Relaxed structures from a DFT study of a Si dangling bond (backed by three O) near the interface of SiO2 on Si(110) (model 2)

They can include metastable forms and reference structures, such as a clean host or a free molecule. Learned potentials proposed many of the starting structures, and made any amorphous part.

A periodic cell (H3O73Si153, charge -1), relaxed in r2SCAN:
229
Lattice="10.8886 0 0 0 11.5491 0 0.126 0.4346 30.8014" pbc="T T T"
Si 4.137 6.385 0.429
O 0.709 4.457 0.514
O 9.395 5.936 0.465
O 9.526 10.405 0.491
O 5.786 0.252 0.822
O 5.587 7.046 0.76
H 0.556 7.712 0.816
O 7.456 8.913 1.142
Si 2.704 2.074 1.646
Si 1.328 0.116 1.676
Si 8.162 2.271 1.722
Si 8.435 10.109 1.684
Si 6.776 4.104 1.76
Si 8.354 5.875 1.762
Si 6.762 7.569 1.763
Si 1.488 4.083 1.903
Si 2.618 9.711 1.906
Si 6.939 0.323 1.986
Si 1.312 7.803 2.1
Si 2.781 5.986 2.226
Si 4.103 2.092 3.624
Si 0.032 0.174 3.665
Si 9.564 2.121 3.658
Si 5.471 4.034 3.736
Si 4.16 9.789 3.707
Si 9.549 9.793 3.75
Si 5.508 0.192 3.829
Si 0.071 4.009 3.785
Si 9.541 5.883 3.792
Si 5.564 7.883 3.801
Si 10.821 7.833 3.916
Si 4.2 5.98 4.014
Si 1.405 0.178 5.605
Si 2.784 2.09 5.613
Si 8.221 2.097 5.63
Si 2.781 9.798 5.641
Si 6.837 0.193 5.75
Si 1.424 4.008 5.711
Si 6.823 3.988 5.675
Si 8.169 5.914 5.691
Si 1.405 7.875 5.742
Si 6.878 7.889 5.724
Si 8.202 9.829 5.685
Si 2.757 5.947 5.831
Si 0.062 0.177 7.559
Si 4.107 2.088 7.587
Si 9.575 2.093 7.57
Si 0.049 4.013 7.625
Si 5.476 4.003 7.619
Si 9.568 5.936 7.595
Si 0.035 7.875 7.637
Si 5.486 7.875 7.626
Si 4.116 9.799 7.598
Si 9.577 9.812 7.601
Si 5.478 0.175 7.653
Si 4.133 5.942 7.71
Si 1.398 0.173 9.503
Si 2.756 2.096 9.528
Si 8.214 2.092 9.505
Si 6.847 4.009 9.542
Si 8.208 5.934 9.52
Si 1.398 7.867 9.549
Si 6.855 7.87 9.537
Si 2.756 9.795 9.527
Si 8.211 9.799 9.529
Si 6.849 0.172 9.559
Si 1.397 4.019 9.565
Si 2.759 5.941 9.609
Si 10.92 0.172 11.426
Si 9.563 2.103 11.436
Si 5.482 0.173 11.471
Si 4.123 2.097 11.463
Si 0.047 4.015 11.499
Si 5.492 4.016 11.486
Si 4.126 5.933 11.52
Si 9.559 5.936 11.451
Si 5.48 7.865 11.451
Si 10.924 7.86 11.454
Si 4.123 9.793 11.454
Si 9.564 9.79 11.458
Si 1.42 7.841 13.349
Si 1.409 11.716 13.333
Si 6.848 0.19 13.383
Si 2.789 2.075 13.413
Si 8.197 2.117 13.353
Si 1.412 3.994 13.444
Si 6.823 4.032 13.442
Si 8.194 5.951 13.369
Si 6.812 7.872 13.381
Si 2.754 9.788 13.374
Si 8.177 9.797 13.369
Si 2.775 5.916 13.452
Si 10.948 7.873 15.239
Si 10.925 11.718 15.231
Si 9.547 2.094 15.266
Si 9.58 5.92 15.267
Si 5.415 7.882 15.287
Si 9.58 9.775 15.251
Si 4.104 9.857 15.309
Si 5.538 11.692 15.329
Si 4.133 2.074 15.373
Si 5.47 4.007 15.413
Si 10.932 3.999 15.375
Si 4.069 5.932 15.435
Si 8.15 5.828 17.126
Si 6.833 7.777 17.14
Si 1.469 8.078 17.104
Si 1.308 0.335 17.2
Si 8.184 1.98 17.182
Si 6.951 11.556 17.236
Si 2.742 2.182 17.297
Si 8.368 9.584 17.256
Si 2.817 9.978 17.289
Si 6.766 3.91 17.407
Si 1.304 4.071 17.404
Si 2.637 6.032 17.357
O 0.105 0.584 18.326
O 9.502 9.286 18.455
Si 9.83 1.64 18.819
Si 10.897 8.478 18.838
Si 9.41 5.795 19.075
Si 5.494 7.766 19.066
Si 5.591 11.809 19.128
O 10.611 6.923 19.214
Si 4.317 9.813 19.177
Si 3.988 1.971 19.295
Si 10.674 3.774 19.278
Si 3.955 5.984 19.31
Si 5.302 4.023 19.394
O 0.84 9.212 20.031
O 9.207 0.968 20.181
O 6.618 7.582 20.254
O 6.593 0.626 20.389
H 3.504 9.764 20.417
Si 7.975 6.766 20.636
O 7.805 3.005 20.925
O 1.496 11.647 20.866
Si 7.88 1.385 21.016
Si 2.652 1.23 21.199
O 8.956 7.933 21.194
Si 6.724 4.146 21.335
Si 0.963 10.187 21.334
Si 0.715 3.726 21.443
O 1.424 5.182 21.439
Si 2.864 5.91 21.453
O 1.814 2.554 21.632
O 7.487 5.564 21.621
O 10.348 10.143 21.95
O 2.586 7.297 22.209
Si 9.09 9.163 22.235
O 3.634 0.687 22.338
O 7.718 10.014 22.277
O 3.833 4.976 22.35
O 2.024 9.722 22.474
O 7.935 1.028 22.573
O 10.599 3.639 22.748
O 6.057 3.809 22.787
Si 2.815 8.539 23.217
Si 7.33 11.246 23.285
O 4.444 8.595 23.426
Si 4.947 4.75 23.5
O 9.298 8.412 23.633
O 5.764 11.302 23.558
Si 4.441 0.792 23.843
O 5.567 6.196 23.888
Si 10.968 3.427 24.319
O 1.693 3.543 24.417
Si 5.351 7.7 24.444
O 8.238 11.09 24.613
O 2.206 8.343 24.725
O 6.812 8.338 24.688
O 4.282 4.069 24.808
O 10.553 1.957 24.87
Si 8.405 8.049 24.914
O 3.472 11.328 24.866
O 2.504 5.881 25.193
O 8.637 6.491 25.204
Si 2.771 4.304 25.337
O 10.275 4.499 25.33
Si 2.838 7.32 25.825
O 4.462 7.577 25.835
O 9.035 9.005 26.064
Si 8.676 10.582 26.071
Si 9.668 5.731 26.175
Si 10.242 1.567 26.417
Si 3.336 11.433 26.462
O 10.857 6.715 26.632
O 9.915 11.523 26.561
O 8.909 2.37 26.835
O 2.511 3.9 26.88
O 3.137 1.405 26.981
O 2.018 10.62 27.012
O 7.388 10.6 27.022
O 6.423 1.475 27.092
O 6.787 3.95 27.212
H 5.668 6.86 27.163
O 4.733 10.932 27.169
O 0.603 2.052 27.348
O 6.605 6.684 27.312
O 2.311 7.352 27.358
O 8.856 5.408 27.545
Si 2.149 2.497 27.608
Si 7.505 2.553 27.599
Si 6.192 11.499 27.562
Si 7.267 5.344 27.881
Si 0.765 7.287 27.91
O 0.438 8.83 28.259
Si 1.337 10.169 28.416
O 7.891 2.483 29.196
O 2.482 2.734 29.188
O 0.402 6.364 29.204
O 0.395 11.216 29.211
O 6.457 11.541 29.153
O 2.58 10.006 29.404
O 6.963 5.155 29.474
O 9.761 4.205 29.823
O 4.016 0.804 29.928
O 5.125 3.129 29.95
O 10.234 1.686 30.222
Si 3.691 2.373 30.227
Si 9.077 2.803 30.273
O 4.509 5.503 30.337
O 3.454 7.869 30.314
Si 5.364 11.533 30.303
Si 5.811 4.532 30.44
Si 10.567 5.493 30.372
O 4.989 9.982 30.488
Si 3.466 9.464 30.603
Si 10.818 11.794 30.649

A periodic cell (H3O73Si153, net moment 1 μB), relaxed in r2SCAN:
229
Lattice="10.8886 0 0 0 11.5491 0 0.126 0.4346 30.8014" pbc="T T T"
Si 4.132 6.379 0.427
O 0.707 4.455 0.508
O 9.388 5.932 0.461
O 9.518 10.404 0.486
O 5.765 0.252 0.832
O 5.581 7.043 0.756
H 0.551 7.707 0.809
O 7.448 8.912 1.136
Si 1.322 0.115 1.675
Si 2.696 2.073 1.651
Si 8.157 2.265 1.719
Si 8.427 10.106 1.68
Si 6.774 4.101 1.759
Si 8.349 5.874 1.76
Si 6.756 7.567 1.759
Si 1.481 4.083 1.901
Si 2.613 9.708 1.897
Si 6.931 0.32 1.988
Si 1.307 7.8 2.094
Si 2.776 5.984 2.224
Si 4.1 2.09 3.626
Si 0.026 0.171 3.665
Si 9.56 2.118 3.656
Si 5.467 4.031 3.735
Si 4.156 9.786 3.701
Si 9.543 9.79 3.746
Si 5.503 0.189 3.832
Si 0.064 4.007 3.783
Si 9.536 5.882 3.79
Si 5.559 7.88 3.798
Si 10.816 7.832 3.911
Si 4.196 5.978 4.011
Si 1.4 0.176 5.603
Si 2.779 2.089 5.613
Si 8.217 2.096 5.628
Si 2.777 9.797 5.638
Si 1.419 4.006 5.709
Si 6.819 3.986 5.674
Si 8.165 5.914 5.69
Si 1.4 7.874 5.738
Si 6.873 7.887 5.722
Si 8.198 9.827 5.684
Si 6.833 0.191 5.751
Si 2.753 5.946 5.827
Si 0.058 0.177 7.559
Si 4.104 2.088 7.587
Si 9.572 2.092 7.568
Si 0.045 4.014 7.624
Si 5.471 4.003 7.618
Si 9.565 5.935 7.594
Si 0.031 7.875 7.635
Si 5.482 7.876 7.625
Si 4.113 9.799 7.596
Si 9.574 9.811 7.6
Si 5.473 0.176 7.655
Si 4.13 5.942 7.707
Si 1.395 0.174 9.504
Si 2.754 2.098 9.53
Si 8.212 2.094 9.504
Si 6.844 4.011 9.54
Si 8.206 5.937 9.52
Si 1.395 7.869 9.547
Si 6.852 7.871 9.536
Si 2.754 9.797 9.526
Si 8.21 9.801 9.53
Si 6.846 0.172 9.56
Si 1.394 4.021 9.564
Si 2.757 5.943 9.607
Si 10.918 0.176 11.428
Si 9.563 2.105 11.435
Si 5.48 0.175 11.473
Si 4.123 2.099 11.463
Si 5.49 4.019 11.485
Si 10.934 4.018 11.499
Si 4.126 5.936 11.517
Si 9.558 5.939 11.451
Si 5.479 7.868 11.452
Si 10.922 7.864 11.454
Si 4.122 9.796 11.453
Si 9.563 9.793 11.459
Si 1.409 11.72 13.334
Si 6.848 0.194 13.385
Si 2.789 2.08 13.413
Si 8.197 2.121 13.352
Si 1.413 3.999 13.443
Si 6.824 4.036 13.439
Si 2.776 5.922 13.45
Si 8.195 5.956 13.371
Si 1.418 7.845 13.35
Si 6.811 7.876 13.382
Si 2.755 9.793 13.376
Si 8.177 9.801 13.372
Si 10.948 7.878 15.241
Si 10.925 11.721 15.232
Si 9.55 2.098 15.263
Si 9.58 5.924 15.27
Si 5.418 7.888 15.291
Si 9.58 9.779 15.256
Si 4.105 9.862 15.31
Si 5.54 11.696 15.335
Si 4.138 2.081 15.372
Si 5.472 4.014 15.411
Si 10.932 4.004 15.373
Si 4.073 5.938 15.431
Si 8.153 5.838 17.132
Si 6.835 7.786 17.145
Si 1.468 8.08 17.107
Si 1.307 0.337 17.201
Si 8.188 1.986 17.18
Si 6.96 11.561 17.239
Si 2.739 2.184 17.291
Si 2.638 6.036 17.35
Si 8.377 9.589 17.266
Si 2.816 9.983 17.289
Si 6.771 3.916 17.403
Si 1.305 4.076 17.401
O 0.115 0.59 18.34
O 9.512 9.294 18.468
Si 9.832 1.645 18.817
Si 10.905 8.48 18.845
Si 9.408 5.804 19.085
Si 5.495 7.77 19.07
Si 5.605 11.806 19.132
O 10.609 6.931 19.237
Si 4.32 9.817 19.175
Si 4.005 1.973 19.278
Si 10.671 3.781 19.273
Si 3.951 5.99 19.302
Si 5.303 4.032 19.388
O 0.856 9.212 20.04
O 9.207 0.972 20.182
O 6.612 7.588 20.267
O 6.587 0.626 20.418
H 3.517 9.779 20.424
Si 7.965 6.766 20.647
O 7.803 3.012 20.925
O 1.527 11.643 20.883
Si 7.884 1.394 21.014
Si 2.646 1.262 21.162
O 8.947 7.932 21.211
Si 6.714 4.147 21.33
Si 0.982 10.181 21.342
Si 0.7 3.735 21.436
Si 2.857 5.91 21.438
O 1.415 5.186 21.453
O 1.813 2.567 21.628
O 7.465 5.568 21.636
O 10.365 10.141 21.958
O 2.581 7.3 22.194
Si 9.105 9.161 22.242
O 3.836 4.989 22.34
O 7.736 10.028 22.297
O 3.631 0.756 22.356
O 2.049 9.733 22.491
O 7.951 1.049 22.581
O 10.587 3.623 22.742
O 6.039 3.784 22.779
Si 2.816 8.518 23.219
Si 7.383 11.264 23.294
O 4.447 8.585 23.435
Si 4.934 4.734 23.494
O 9.313 8.426 23.647
O 5.796 11.347 23.572
Si 4.414 0.649 23.785
O 5.544 6.164 23.94
Si 10.953 3.413 24.313
O 1.679 3.536 24.412
Si 5.353 7.686 24.463
O 8.23 11.106 24.648
O 2.207 8.329 24.727
O 6.817 8.329 24.672
O 4.256 3.964 24.754
O 10.555 1.939 24.867
Si 8.409 8.041 24.916
O 3.478 11.392 24.885
O 2.576 5.872 25.166
O 8.641 6.484 25.194
Si 2.769 4.288 25.323
O 10.263 4.483 25.322
Si 2.851 7.312 25.829
O 4.466 7.608 25.854
O 9.031 8.995 26.072
Si 8.685 10.572 26.099
Si 9.667 5.72 26.168
Si 10.25 1.557 26.42
Si 3.343 11.456 26.506
O 10.866 6.697 26.617
O 9.929 11.512 26.572
O 8.919 2.361 26.834
O 2.509 3.909 26.871
O 3.161 1.436 26.979
O 2.022 10.642 27.007
O 6.439 1.466 27.065
O 7.4 10.589 27.054
O 4.751 10.937 27.147
O 6.793 3.944 27.199
H 5.675 6.882 27.245
O 0.619 2.043 27.34
O 6.615 6.675 27.291
O 2.312 7.323 27.354
O 8.857 5.401 27.538
Si 2.151 2.514 27.616
Si 7.513 2.55 27.595
Si 6.208 11.502 27.575
Si 7.269 5.337 27.878
Si 0.763 7.273 27.901
O 0.445 8.825 28.224
Si 1.337 10.162 28.413
O 7.889 2.48 29.189
O 2.482 2.747 29.19
O 0.39 6.363 29.197
O 0.4 11.203 29.214
O 6.445 11.568 29.161
O 2.597 9.991 29.374
O 6.954 5.15 29.465
O 9.758 4.2 29.818
O 4 0.805 29.925
O 5.123 3.124 29.95
O 10.229 1.677 30.201
Si 3.687 2.377 30.237
Si 9.076 2.797 30.27
O 4.505 5.499 30.332
O 3.452 7.863 30.308
Si 5.349 11.537 30.311
Si 5.808 4.529 30.441
Si 10.561 5.489 30.371
O 4.987 9.982 30.474
Si 3.465 9.457 30.594
Si 10.813 11.79 30.649

A periodic cell (H3O73Si153, charge +1), relaxed in r2SCAN:
229
Lattice="10.8886 0 0 0 11.5491 0 0.126 0.4346 30.8014" pbc="T T T"
Si 4.133 6.372 0.437
O 0.712 4.461 0.482
O 9.39 5.95 0.469
O 9.506 10.431 0.487
O 5.767 0.206 0.832
O 5.584 7.043 0.751
H 0.563 7.713 0.808
O 7.445 8.918 1.134
Si 2.707 2.065 1.643
Si 1.336 0.105 1.683
Si 8.148 2.265 1.729
Si 8.428 10.107 1.689
Si 6.781 4.111 1.771
Si 8.353 5.886 1.773
Si 6.755 7.572 1.763
Si 1.483 4.077 1.88
Si 2.631 9.699 1.913
Si 6.926 0.313 1.995
Si 1.313 7.796 2.097
Si 2.775 5.976 2.228
Si 4.101 2.089 3.628
Si 0.032 0.164 3.669
Si 9.563 2.11 3.657
Si 5.468 4.03 3.741
Si 4.164 9.783 3.717
Si 9.55 9.783 3.747
Si 5.502 0.19 3.839
Si 0.07 3.998 3.771
Si 9.545 5.877 3.795
Si 5.562 7.876 3.802
Si 10.823 7.826 3.914
Si 4.197 5.974 4.014
Si 1.405 0.171 5.608
Si 2.782 2.084 5.616
Si 8.223 2.089 5.632
Si 2.78 9.792 5.647
Si 1.422 4 5.704
Si 6.826 3.979 5.677
Si 8.171 5.905 5.693
Si 1.406 7.867 5.741
Si 6.881 7.879 5.722
Si 8.203 9.821 5.683
Si 6.839 0.186 5.753
Si 2.755 5.939 5.83
Si 0.063 0.169 7.563
Si 4.11 2.079 7.59
Si 9.579 2.084 7.571
Si 0.05 4.005 7.621
Si 5.477 3.994 7.621
Si 9.572 5.926 7.596
Si 0.034 7.866 7.635
Si 5.488 7.866 7.624
Si 4.121 9.79 7.6
Si 9.58 9.803 7.598
Si 5.478 0.168 7.656
Si 4.137 5.932 7.706
Si 1.402 0.163 9.507
Si 2.76 2.086 9.534
Si 8.218 2.082 9.507
Si 6.851 3.998 9.543
Si 8.212 5.924 9.521
Si 1.402 7.856 9.544
Si 6.859 7.859 9.533
Si 2.76 9.785 9.528
Si 8.215 9.79 9.525
Si 6.853 0.161 9.559
Si 1.402 4.008 9.561
Si 2.763 5.931 9.605
Si 10.927 0.162 11.431
Si 9.571 2.09 11.436
Si 10.929 7.849 11.449
Si 5.485 7.853 11.447
Si 5.486 0.161 11.472
Si 4.13 2.083 11.47
Si 0.053 4.001 11.497
Si 5.496 4.003 11.488
Si 4.134 5.92 11.512
Si 9.567 5.923 11.45
Si 4.13 9.781 11.453
Si 9.572 9.779 11.451
Si 1.429 7.826 13.339
Si 1.418 11.703 13.339
Si 2.799 2.06 13.425
Si 8.204 2.103 13.353
Si 1.422 3.978 13.439
Si 6.83 4.015 13.445
Si 2.782 5.901 13.44
Si 8.201 5.934 13.369
Si 6.822 7.857 13.373
Si 2.764 9.775 13.375
Si 8.183 9.785 13.36
Si 6.856 11.726 13.382
Si 0.063 7.858 15.222
Si 9.589 9.762 15.237
Si 10.932 11.706 15.237
Si 9.556 2.08 15.266
Si 9.592 5.899 15.262
Si 5.425 7.86 15.277
Si 4.12 9.841 15.308
Si 5.552 11.678 15.334
Si 4.146 2.056 15.393
Si 5.48 3.99 15.422
Si 10.944 3.979 15.371
Si 4.082 5.913 15.416
Si 8.182 5.803 17.136
Si 6.851 7.753 17.122
Si 1.475 8.057 17.082
Si 1.301 0.312 17.216
Si 8.207 1.974 17.195
Si 8.371 9.565 17.231
Si 6.979 11.544 17.233
Si 2.751 2.151 17.327
Si 2.641 6.012 17.324
Si 2.816 9.963 17.278
Si 6.782 3.897 17.42
Si 1.326 4.046 17.395
O 0.104 0.547 18.361
O 9.493 9.249 18.439
Si 9.849 1.637 18.835
Si 10.889 8.447 18.796
Si 5.506 7.756 19.036
Si 9.454 5.76 19.084
Si 5.628 11.782 19.124
O 10.64 6.904 19.243
Si 4.325 9.796 19.157
Si 4.039 1.94 19.321
Si 10.755 3.744 19.306
Si 3.966 5.978 19.261
Si 5.325 4.027 19.429
O 0.8 9.223 19.998
O 9.205 0.999 20.214
O 6.606 7.561 20.251
O 6.592 0.619 20.426
H 3.516 9.742 20.411
Si 7.989 6.77 20.595
O 1.478 11.663 20.867
Si 7.87 1.413 21.024
O 7.789 3.03 20.986
O 8.938 7.978 21.134
Si 2.707 1.148 21.215
Si 0.834 10.23 21.252
Si 6.748 4.209 21.382
Si 2.914 5.91 21.399
Si 0.837 3.679 21.471
O 1.474 5.185 21.507
O 7.54 5.614 21.648
O 1.971 2.508 21.742
O 10.221 10.239 21.854
O 2.807 7.318 22.229
Si 9.028 9.192 22.171
O 3.873 4.953 22.281
O 7.643 10.03 22.286
O 3.624 0.325 22.365
O 1.799 9.707 22.467
O 7.898 1.063 22.597
O 10.674 3.584 22.735
O 6.125 3.982 22.888
Si 2.623 8.567 23.186
Si 7.403 11.269 23.311
Si 4.932 4.891 23.485
O 4.258 9.182 23.463
O 9.264 8.461 23.58
Si 4.271 11.021 23.574
O 5.829 11.302 23.714
O 5.303 6.483 23.777
Si 0.1 3.455 24.324
O 1.71 3.624 24.454
Si 5.293 7.924 24.476
O 6.78 8.477 24.648
O 8.303 11.122 24.622
O 2.067 8.333 24.68
O 4.312 4.131 24.774
O 10.6 1.986 24.894
Si 8.394 8.108 24.876
O 3.438 11.233 24.922
O 2.601 5.945 25.218
O 8.57 6.549 25.173
O 10.231 4.552 25.259
Si 2.812 4.361 25.361
Si 2.773 7.405 25.834
O 4.347 7.901 25.782
O 9.055 9.026 26.031
Si 9.624 5.77 26.129
Si 8.721 10.608 26.094
Si 10.279 1.597 26.441
Si 3.339 11.429 26.545
O 10.826 6.742 26.593
O 9.954 11.546 26.578
O 8.941 2.389 26.843
O 3.154 1.437 26.887
O 2.579 3.932 26.893
O 7.404 10.591 27.002
O 6.466 1.465 27.074
O 2.021 10.634 27.059
O 6.795 3.931 27.2
O 6.457 6.608 27.241
O 4.768 10.944 27.152
O 0.647 2.086 27.353
O 2.254 7.42 27.353
O 8.81 5.448 27.49
Si 2.193 2.524 27.606
Si 7.532 2.553 27.611
Si 6.232 11.505 27.579
H 5.729 6.995 27.734
Si 7.234 5.335 27.869
Si 0.697 7.316 27.903
O 0.367 8.864 28.233
Si 1.294 10.175 28.458
O 7.901 2.477 29.2
O 2.535 2.723 29.173
O 0.353 6.38 29.178
O 0.37 11.248 29.215
O 6.488 11.53 29.159
O 2.529 9.971 29.436
O 6.942 5.182 29.457
O 9.73 4.226 29.81
O 4.044 0.795 29.883
O 5.156 3.121 29.958
O 10.256 1.72 30.236
Si 3.727 2.359 30.239
Si 9.078 2.815 30.292
O 4.508 5.494 30.334
O 3.457 7.847 30.299
Si 5.371 11.506 30.299
Si 10.549 5.503 30.373
O 4.979 9.957 30.414
Si 5.817 4.535 30.455
Si 3.461 9.439 30.611
Si 10.81 11.817 30.673

A periodic cell (H3O73Si153, net moment 1 μB), relaxed in r2SCAN:
229
Lattice="10.8886 0 0 0 11.5491 0 0.126 0.4346 30.8014" pbc="T T T"
Si 4.145 6.389 0.447
O 0.719 4.473 0.486
O 9.395 5.964 0.469
O 9.51 10.446 0.492
O 5.78 0.227 0.834
O 5.597 7.06 0.753
H 0.572 7.729 0.813
O 7.457 8.929 1.139
Si 1.343 0.122 1.69
Si 2.715 2.081 1.651
Si 8.158 2.277 1.738
Si 8.435 10.121 1.701
Si 6.791 4.124 1.78
Si 8.361 5.899 1.782
Si 6.764 7.587 1.775
Si 1.493 4.095 1.887
Si 2.639 9.715 1.921
Si 6.935 0.327 2.006
Si 1.321 7.812 2.105
Si 2.786 5.993 2.236
Si 4.108 2.104 3.637
Si 0.042 0.179 3.678
Si 9.574 2.126 3.666
Si 5.476 4.044 3.748
Si 4.172 9.799 3.726
Si 5.511 0.205 3.847
Si 0.083 4.014 3.778
Si 9.556 5.892 3.801
Si 5.571 7.892 3.81
Si 9.558 9.799 3.756
Si 10.833 7.843 3.923
Si 4.205 5.99 4.024
Si 1.415 0.183 5.618
Si 2.787 2.095 5.624
Si 8.228 2.1 5.636
Si 1.431 4.014 5.711
Si 6.835 3.993 5.682
Si 8.179 5.918 5.696
Si 6.889 7.892 5.73
Si 2.786 9.802 5.655
Si 8.209 9.832 5.69
Si 6.847 0.198 5.76
Si 2.762 5.95 5.839
Si 1.415 7.88 5.751
Si 0.069 0.177 7.567
Si 4.117 2.089 7.596
Si 9.583 2.094 7.575
Si 0.055 4.013 7.625
Si 5.486 4.003 7.626
Si 9.575 5.937 7.601
Si 0.04 7.874 7.64
Si 5.494 7.872 7.629
Si 4.125 9.798 7.606
Si 9.583 9.813 7.604
Si 5.485 0.174 7.66
Si 4.141 5.94 7.715
Si 1.408 0.169 9.506
Si 2.76 2.091 9.533
Si 8.218 2.087 9.506
Si 6.857 4.005 9.55
Si 8.211 5.928 9.524
Si 1.406 7.862 9.549
Si 6.864 7.865 9.539
Si 2.758 9.788 9.528
Si 8.213 9.793 9.527
Si 6.859 0.169 9.563
Si 1.405 4.013 9.565
Si 2.76 5.933 9.609
Si 10.928 0.162 11.427
Si 9.568 2.091 11.436
Si 10.928 7.85 11.447
Si 5.485 7.854 11.446
Si 5.486 0.164 11.47
Si 4.125 2.088 11.47
Si 0.051 4.002 11.496
Si 5.494 4.004 11.489
Si 4.13 5.923 11.514
Si 9.563 5.925 11.45
Si 4.13 9.787 11.451
Si 9.57 9.783 11.452
Si 8.194 2.1 13.349
Si 1.431 7.83 13.333
Si 1.414 11.701 13.337
Si 2.789 2.058 13.422
Si 1.418 3.977 13.438
Si 6.826 4.015 13.445
Si 2.772 5.897 13.436
Si 8.192 5.931 13.359
Si 6.821 7.857 13.37
Si 2.758 9.774 13.367
Si 8.176 9.782 13.355
Si 6.85 11.724 13.381
Si 10.947 7.854 15.211
Si 9.578 9.757 15.234
Si 10.923 11.701 15.229
Si 9.544 2.077 15.26
Si 9.584 5.901 15.252
Si 5.417 7.853 15.269
Si 4.109 9.832 15.303
Si 5.539 11.672 15.328
Si 4.132 2.049 15.388
Si 5.469 3.984 15.418
Si 10.931 3.976 15.365
Si 4.071 5.909 15.413
Si 8.171 5.797 17.116
Si 6.841 7.747 17.114
Si 1.464 8.052 17.073
Si 1.288 0.309 17.209
Si 8.191 1.968 17.184
Si 8.357 9.556 17.224
Si 6.965 11.538 17.227
Si 2.733 2.145 17.317
Si 2.627 6.005 17.315
Si 2.802 9.957 17.27
Si 6.774 3.896 17.414
Si 1.312 4.043 17.392
O 0.089 0.542 18.357
O 9.48 9.244 18.438
Si 9.831 1.631 18.822
Si 10.876 8.438 18.784
Si 5.492 7.752 19.024
Si 9.435 5.756 19.067
Si 4.308 9.791 19.149
Si 5.61 11.777 19.116
O 10.623 6.898 19.242
Si 4.02 1.937 19.312
Si 10.734 3.739 19.295
Si 3.952 5.973 19.251
Si 5.309 4.021 19.414
O 0.785 9.21 19.995
O 9.187 0.992 20.205
O 6.587 7.561 20.249
O 6.571 0.611 20.426
H 3.505 9.735 20.407
Si 7.97 6.764 20.579
O 1.461 11.655 20.866
Si 7.853 1.408 21.013
O 7.772 3.024 20.982
O 8.92 7.966 21.135
Si 2.691 1.144 21.202
Si 0.82 10.221 21.242
Si 6.729 4.205 21.365
Si 2.902 5.904 21.386
Si 0.82 3.676 21.458
O 1.461 5.18 21.503
O 7.523 5.608 21.636
O 1.949 2.5 21.737
O 10.207 10.231 21.848
O 2.795 7.31 22.227
Si 9.015 9.184 22.163
O 3.855 4.951 22.283
O 7.63 10.022 22.287
O 3.604 0.323 22.366
O 1.783 9.7 22.463
O 7.889 1.058 22.588
O 10.666 3.589 22.736
O 6.112 3.98 22.878
Si 2.611 8.562 23.177
Si 7.392 11.266 23.303
Si 4.923 4.891 23.475
O 4.249 9.179 23.456
O 9.258 8.461 23.577
Si 4.259 11.02 23.567
O 5.819 11.3 23.707
O 5.296 6.484 23.768
Si 10.985 3.462 24.321
O 1.708 3.625 24.453
Si 5.284 7.926 24.464
O 6.772 8.475 24.644
O 8.29 11.126 24.618
O 2.061 8.334 24.676
O 4.31 4.137 24.773
O 10.595 1.994 24.895
Si 8.387 8.111 24.872
O 3.437 11.228 24.924
O 2.594 5.947 25.218
O 8.567 6.553 25.176
O 10.234 4.561 25.262
Si 2.809 4.363 25.358
Si 2.77 7.408 25.83
O 4.343 7.902 25.774
O 9.046 9.032 26.027
Si 9.625 5.779 26.131
Si 8.715 10.614 26.088
Si 10.28 1.602 26.441
Si 3.341 11.433 26.545
O 10.825 6.755 26.594
O 9.95 11.55 26.57
O 3.157 1.443 26.881
O 8.944 2.395 26.851
O 2.579 3.935 26.892
O 7.403 10.6 27.004
O 6.47 1.474 27.079
O 2.022 10.642 27.065
O 6.801 3.939 27.203
O 6.457 6.614 27.248
O 4.77 10.953 27.154
O 0.652 2.084 27.35
O 2.254 7.426 27.35
O 8.814 5.455 27.492
Si 2.197 2.527 27.607
Si 7.536 2.562 27.621
Si 6.234 11.515 27.584
H 5.742 7.007 27.755
Si 7.238 5.341 27.876
Si 0.699 7.324 27.906
O 0.373 8.872 28.237
Si 1.301 10.183 28.467
O 7.905 2.489 29.207
O 2.54 2.727 29.171
O 0.357 6.386 29.177
O 0.376 11.255 29.223
O 6.494 11.539 29.162
O 2.539 9.98 29.438
O 6.949 5.19 29.461
O 9.737 4.236 29.813
O 4.055 0.81 29.884
O 5.158 3.138 29.959
O 10.26 1.729 30.23
Si 3.731 2.372 30.247
Si 9.084 2.826 30.303
O 4.519 5.513 30.339
O 3.47 7.862 30.305
Si 5.38 11.521 30.307
Si 10.553 5.512 30.38
O 4.986 9.972 30.419
Si 5.824 4.547 30.467
Si 3.468 9.453 30.622
Si 10.817 11.83 30.682
